Relaxed point defects in CdGa2O4 (Pnma)

Each is one defect in a periodic cell, named by the atoms that it adds and removes. Nearby atoms may have rearranged, and its site needn't be the most stable one. Unless it was free, the lattice is the bulk crystal's, which may come from another functional.

One O vacancy (Cd16Ga32O63), relaxed in r2SCAN:
111
Lattice="-9.1232 -5.9235 0 18.2465 0 0 9.1232 11.847 10.5886" pbc="T T T"
O -3.497 -5.183 0.242
O 5.62 -5.183 0.247
O -3.498 -2.225 0.248
O 5.625 -2.218 0.248
O -0.737 -2.229 0.745
O 8.386 -2.214 0.745
O 8.385 0.74 0.749
O 17.504 0.74 0.742
Ga 3.796 -2.211 1.129
Ga 12.919 -2.232 1.129
Ga 3.797 0.74 1.126
Ga 12.925 0.74 1.114
Ga 0.591 -3.701 1.192
Ga 9.733 -3.702 1.19
Ga 0.61 -0.741 1.19
Ga 9.714 -0.741 1.192
Cd -2.348 -3.706 1.636
Cd 6.78 -3.694 1.608
Cd -2.343 -0.748 1.608
Cd 6.775 -0.737 1.636
O 1.855 0.74 1.607
O 1.859 -2.225 1.686
O 10.982 -2.218 1.686
O 10.986 0.74 1.68
O 4.3 -0.736 2.303
O 13.418 -0.742 2.297
O 4.3 2.217 2.303
O 13.418 2.223 2.297
O -0.292 -0.739 2.986
O 8.859 -0.741 2.998
O 8.859 2.221 2.998
O 17.955 2.22 2.986
O 6.433 0.74 3.607
O 15.521 0.74 3.598
O 6.426 3.709 3.626
O 15.549 3.696 3.626
Cd 11.342 -0.758 3.654
Cd 11.342 2.239 3.654
Cd 2.142 -0.637 3.791
Cd 2.142 2.118 3.791
Ga -3.991 -0.748 4.096
Ga 5.145 -0.745 4.102
Ga -0.851 0.74 4.111
Ga 5.145 2.226 4.102
Ga 14.255 2.229 4.096
Ga 8.361 0.74 4.176
Ga 8.366 3.694 4.174
Ga 17.489 3.711 4.174
O 3.874 0.74 4.587
O 12.944 0.74 4.557
O 3.812 3.698 4.554
O 12.936 3.707 4.554
O 10.182 0.74 5.044
O 10.179 3.677 5.056
O 19.303 3.727 5.056
O -0.966 2.152 5.508
O 8.065 2.228 5.538
O 17.188 5.176 5.538
O 8.158 5.253 5.508
O 14.462 2.222 6.042
O 5.339 5.183 6.042
O 5.324 2.236 6.063
O 14.447 5.169 6.063
Ga 9.891 2.202 6.4
Ga 0.781 2.276 6.448
Ga 9.904 5.128 6.448
Ga 19.015 5.202 6.4
Ga 3.993 3.709 6.496
Ga 13.116 3.695 6.496
Ga 13.136 6.664 6.516
Ga 22.234 6.664 6.499
Cd 6.921 3.705 6.921
Cd 16.044 3.7 6.921
Cd 6.928 6.664 6.925
Cd 16.047 6.664 6.926
O 2.705 2.224 6.976
O 11.833 2.22 6.983
O 2.71 5.184 6.983
O 11.828 5.181 6.976
O 9.446 6.664 7.534
O 0.248 3.717 7.584
O 9.371 3.687 7.584
O 18.509 6.664 7.585
O 4.828 3.707 8.303
O 13.951 3.698 8.303
O 4.833 6.664 8.295
O 13.946 6.664 8.308
O 7.275 5.189 8.89
O 16.385 5.183 8.907
O 7.275 8.139 8.89
O 16.385 8.145 8.907
Cd 11.485 6.664 8.972
Cd 20.6 6.664 8.975
Cd 11.486 9.632 8.975
Cd 20.609 9.62 8.975
Ga 8.544 6.664 9.399
Ga 17.662 6.664 9.396
Ga 8.539 9.629 9.397
Ga 17.662 9.622 9.397
Ga 5.325 5.186 9.485
Ga 14.447 5.178 9.486
Ga 5.325 8.142 9.485
Ga 14.447 8.15 9.486
O 0.747 5.175 9.827
O 9.87 5.191 9.821
O 9.87 8.137 9.821
O 18.993 8.153 9.827
O 21.757 8.146 10.349
O 12.634 11.106 10.349
O 12.63 8.148 10.352
O 21.753 11.103 10.352
